Relaxed surfaces of Li7TaO6 (R3)

Miller indices refer to the conventional cell with roughly a = 5.6 Å, c = 14.7 Å. A slab's termination, or an adsorbate's site, needn't be the most stable one. Unless it was free, the lattice is the bulk crystal's, which may come from another functional.

A (0001) slab (21 Li, 18 O and 3 Ta atoms), relaxed in r2SCAN with the first 14 atoms held:
42
Lattice="5.5163 0 0 -2.7582 4.7773 0 0 0 27.9867" pbc="T T F"
Li -0.702 1.813 12.308
Li 1.539 3.263 12.308
Li -0.837 4.479 12.308
O 3.717 0.265 12.814
O 1.129 1.426 12.814
O 3.428 3.087 12.814
Li 0 0 13.804
Ta 2.758 1.592 14.011
O 1.918 0.233 15.187
O 4.356 1.545 15.187
O 2.001 3 15.187
Li 0.627 1.62 15.678
Li -1.668 3.424 15.678
Li 1.041 4.51 15.678
Li 1.618 0.149 7.504
Li 4.578 1.327 7.504
Li 2.078 3.302 7.504
O 0.914 1.829 7.955
O -1.631 3.072 7.955
O 0.717 4.654 7.955
Li 2.758 1.592 9.08
Ta 0 3.185 9.133
O -0.863 1.83 10.321
O 1.604 3.115 10.321
O -0.742 4.609 10.321
Li 3.859 0.224 10.826
Li 1.022 1.323 10.826
Li 3.393 3.23 10.826
Li 2.059 0.215 17.173
Li 4.301 1.676 17.173
Li 1.915 2.887 17.173
O 0.678 1.489 17.67
O -1.808 3.446 17.67
O 1.13 4.62 17.67
Li 0 3.185 18.696
Ta 0 0 18.868
O -0.745 1.44 20.026
O 1.883 3.412 20.026
O -1.138 4.702 20.026
Li 3.421 0.084 20.461
Li 1.121 1.773 20.461
Li 3.733 2.92 20.461
